Relaxed structures: F-43m ScNiSb(110) on F-43m BeSe(110)

3 cells of ScNiSb(110) on 4 of BeSe(110), with [1-1-2] along [1-10]; the film is strained by −1.9% and −1.9% in the plane and +1.2% along its normal. The learned potential PET-MAD placed the film on the substrate, for up to three pairs of terminations. DFT then relaxed up to 6 Å on each side of the interface, with the rest of the substrate held and the rest of the film rigid, and the same atoms of each slab alone.

The interface (40 Be, 33 Ni, 33 Sb, 33 Sc and 40 Se atoms), relaxed in r2SCAN+rVV10:
179
Lattice="7.291 0 0 0 10.311 0 0 0 53.76" pbc="T T F"
Se 0.002 1.208 6.631
Se 3.648 1.208 6.631
Se 0.002 6.363 6.631
Se 3.648 6.363 6.631
Be 1.825 2.209 7.179
Be 5.47 2.209 7.179
Be 1.825 7.365 7.179
Be 5.47 7.365 7.179
Be 0.003 0.011 8.509
Be 3.648 0.011 8.509
Be 0.003 5.167 8.509
Be 3.648 5.167 8.509
Se 1.824 3.871 8.572
Se 5.47 3.871 8.572
Se 1.824 9.027 8.572
Se 5.47 9.027 8.572
Se 0.001 1.28 10.379
Se 3.646 1.28 10.379
Be 1.824 2.573 10.401
Be 5.47 2.573 10.401
Se 0.001 6.436 10.379
Se 3.646 6.436 10.379
Be 1.824 7.729 10.401
Be 5.47 7.729 10.401
Be 0 0 12.2
Be 3.646 0 12.2
Se 1.823 3.867 12.2
Se 5.468 3.867 12.2
Be 0 5.155 12.2
Be 3.646 5.155 12.2
Se 1.823 9.022 12.2
Se 5.468 9.022 12.2
Se 0 1.289 14.023
Se 3.646 1.289 14.023
Be 1.823 2.578 14.023
Be 5.468 2.578 14.023
Se 0 6.444 14.023
Se 3.646 6.444 14.023
Be 1.823 7.733 14.023
Be 5.468 7.733 14.023
Be 0 0 15.846
Be 3.646 0 15.846
Se 1.823 3.867 15.846
Se 5.468 3.867 15.846
Be 0 5.155 15.846
Be 3.646 5.155 15.846
Se 1.823 9.022 15.846
Se 5.468 9.022 15.846
Se 0 1.289 17.668
Se 3.646 1.289 17.668
Be 1.823 2.578 17.668
Be 5.468 2.578 17.668
Se 0 6.444 17.668
Se 3.646 6.444 17.668
Be 1.823 7.733 17.668
Be 5.468 7.733 17.668
Se 1.825 9.017 19.446
Be 0.033 0.03 19.504
Be 3.635 0.008 19.508
Se 5.466 3.813 19.494
Se 1.842 3.903 19.486
Be 3.692 5.148 19.479
Be 7.258 5.129 19.488
Se 5.484 9.065 19.497
Be 1.784 7.575 21.126
Se 0.095 1.38 21.331
Be 5.463 2.523 21.329
Be 1.883 2.679 21.317
Se 7.223 6.388 21.301
Se 3.708 6.45 21.274
Be 5.487 7.779 21.303
Se 3.598 1.278 21.39
Se 1.757 8.654 22.933
Be 0.341 10.293 23.001
Se 5.432 3.791 23.145
Se 5.561 9.338 23.064
Be 3.4 10.108 23.126
Se 1.947 3.996 23.212
Be 3.788 5.297 23.168
Be 7.169 5.444 23.375
Sc 4.277 2.055 25.209
Sc 6.949 8.589 25.165
Ni 4.287 9.723 25.153
Sb 1.776 0.423 25.28
Sb 4.352 6.964 25.3
Ni 1.857 2.921 25.409
Sc 1.87 5.536 25.358
Ni 6.784 6.188 25.46
Sb 6.833 3.764 25.706
Sb 5.513 0.191 27.35
Sc 3.105 8.82 27.365
Ni 5.463 2.773 27.503
Sb 3.059 3.683 27.514
Ni 3.071 6.266 27.548
Ni 0.673 9.667 27.452
Sc 0.668 1.899 27.579
Sc 5.447 5.423 27.609
Sb 0.645 7.104 27.56
Sc 4.297 1.925 29.647
Sc 6.722 8.847 29.637
Ni 4.304 9.685 29.615
Sb 1.873 0.192 29.654
Ni 1.867 2.794 29.682
Sb 6.714 3.658 29.678
Sc 1.873 5.386 29.685
Ni 6.722 6.252 29.707
Sb 4.272 7.13 29.684
Sb 5.503 0.222 31.828
Sc 0.653 1.948 31.829
Ni 5.514 2.807 31.829
Sb 3.073 3.659 31.828
Sc 5.514 5.385 31.829
Ni 3.084 6.245 31.829
Sb 0.642 7.096 31.828
Sc 3.084 8.822 31.829
Ni 0.654 9.681 31.829
Sb 1.858 0.222 33.999
Sc 4.299 1.948 34
Ni 1.869 2.807 34
Sb 6.718 3.659 33.999
Sc 1.868 5.385 34
Ni 6.729 6.245 34
Sb 4.288 7.096 33.999
Sc 6.729 8.822 34
Ni 4.299 9.681 34
Sb 5.503 0.222 36.17
Sc 0.653 1.948 36.171
Ni 5.514 2.807 36.171
Sb 3.073 3.659 36.17
Sc 5.514 5.385 36.171
Ni 3.084 6.245 36.171
Sb 0.642 7.096 36.17
Sc 3.084 8.822 36.171
Ni 0.654 9.681 36.171
Sb 1.858 0.222 38.341
Sc 4.299 1.948 38.342
Ni 1.869 2.807 38.342
Sb 6.718 3.659 38.341
Sc 1.868 5.385 38.342
Ni 6.729 6.245 38.342
Sb 4.288 7.096 38.341
Sc 6.729 8.822 38.342
Ni 4.299 9.681 38.342
Sb 5.503 0.222 40.512
Sc 0.653 1.948 40.513
Ni 5.514 2.807 40.513
Sb 3.073 3.659 40.512
Sc 5.514 5.385 40.513
Ni 3.084 6.245 40.513
Sb 0.642 7.096 40.512
Sc 3.084 8.822 40.513
Ni 0.654 9.681 40.513
Sb 1.858 0.223 42.664
Sc 4.302 1.949 42.662
Ni 1.867 2.809 42.662
Sb 6.719 3.66 42.664
Sc 1.872 5.386 42.662
Ni 6.728 6.246 42.662
Sb 4.289 7.097 42.664
Sc 6.732 8.823 42.662
Ni 4.298 9.683 42.662
Sb 5.513 0.229 44.815
Ni 5.511 2.806 44.803
Sb 3.083 3.666 44.815
Ni 3.08 6.243 44.803
Sb 0.652 7.103 44.815
Ni 0.65 9.68 44.803
Sc 0.652 1.946 44.851
Sc 5.512 5.383 44.851
Sc 3.082 8.82 44.851
Ni 1.794 2.758 46.826
Ni 6.654 6.195 46.826
Ni 4.224 9.632 46.826
Sc 4.272 1.928 46.938
Sc 1.842 5.365 46.938
Sc 6.702 8.802 46.938
Sb 1.828 0.205 47.139
Sb 6.689 3.642 47.139
Sb 4.258 7.079 47.139

The strained slab of F-43m ScNiSb(110) alone (33 Ni, 33 Sb and 33 Sc atoms), relaxed in r2SCAN+rVV10:
99
Lattice="7.291 0 0 0 10.311 0 0 0 35.84" pbc="T T F"
Sb 1.863 0.196 6.941
Sb 6.724 3.633 6.941
Sb 4.294 7.07 6.941
Sc 4.309 1.925 7.154
Sc 1.879 5.362 7.154
Sc 6.74 8.799 7.154
Ni 1.869 2.777 7.266
Ni 6.73 6.214 7.266
Ni 4.299 9.651 7.266
Sc 0.727 1.968 9.229
Sc 5.587 5.405 9.229
Sc 3.157 8.842 9.229
Sb 5.585 0.249 9.259
Ni 5.55 2.799 9.264
Sb 3.155 3.686 9.259
Ni 3.119 6.236 9.264
Sb 0.725 7.123 9.259
Ni 0.689 9.672 9.264
Sb 1.925 0.238 11.412
Sc 4.368 1.964 11.418
Ni 1.941 2.825 11.422
Sb 6.786 3.675 11.412
Sc 1.938 5.401 11.418
Ni 6.802 6.262 11.422
Sb 4.356 7.112 11.412
Sc 6.798 8.838 11.418
Ni 4.371 9.699 11.422
Sb 5.577 0.241 13.58
Sc 0.727 1.968 13.581
Ni 5.588 2.827 13.581
Sb 3.146 3.678 13.58
Sc 5.587 5.405 13.581
Ni 3.157 6.264 13.581
Sb 0.716 7.115 13.58
Sc 3.157 8.842 13.581
Ni 0.727 9.701 13.581
Sb 1.931 0.241 15.751
Sc 4.372 1.968 15.752
Ni 1.942 2.827 15.752
Sb 6.792 3.678 15.751
Sc 1.942 5.405 15.752
Ni 6.803 6.264 15.752
Sb 4.361 7.115 15.751
Sc 6.803 8.842 15.752
Ni 4.373 9.701 15.752
Sb 5.577 0.241 17.922
Sc 0.727 1.968 17.923
Ni 5.588 2.827 17.923
Sb 3.146 3.678 17.922
Sc 5.587 5.405 17.923
Ni 3.157 6.264 17.923
Sb 0.716 7.115 17.922
Sc 3.157 8.842 17.923
Ni 0.727 9.701 17.923
Sb 1.931 0.241 20.093
Sc 4.372 1.968 20.094
Ni 1.942 2.827 20.094
Sb 6.792 3.678 20.093
Sc 1.942 5.405 20.094
Ni 6.803 6.264 20.094
Sb 4.361 7.115 20.093
Sc 6.803 8.842 20.094
Ni 4.373 9.701 20.094
Sb 5.577 0.241 22.264
Sc 0.727 1.968 22.265
Ni 5.588 2.827 22.265
Sb 3.146 3.678 22.264
Sc 5.587 5.405 22.265
Ni 3.157 6.264 22.265
Sb 0.716 7.115 22.264
Sc 3.157 8.842 22.265
Ni 0.727 9.701 22.265
Sb 1.932 0.243 24.416
Sc 4.375 1.968 24.414
Ni 1.941 2.829 24.414
Sb 6.793 3.68 24.416
Sc 1.945 5.405 24.414
Ni 6.801 6.266 24.414
Sb 4.362 7.117 24.416
Sc 6.806 8.842 24.414
Ni 4.371 9.702 24.414
Sb 5.587 0.248 26.567
Sc 0.725 1.966 26.603
Ni 5.584 2.825 26.555
Sb 3.156 3.686 26.567
Sc 5.586 5.403 26.603
Ni 3.154 6.263 26.555
Sb 0.726 7.122 26.567
Sc 3.156 8.84 26.603
Ni 0.724 9.7 26.555
Ni 1.867 2.777 28.578
Ni 6.728 6.214 28.578
Ni 4.297 9.651 28.578
Sc 4.345 1.948 28.69
Sc 1.915 5.385 28.69
Sc 6.776 8.822 28.69
Sb 1.902 0.224 28.89
Sb 6.762 3.661 28.89
Sb 4.332 7.098 28.89
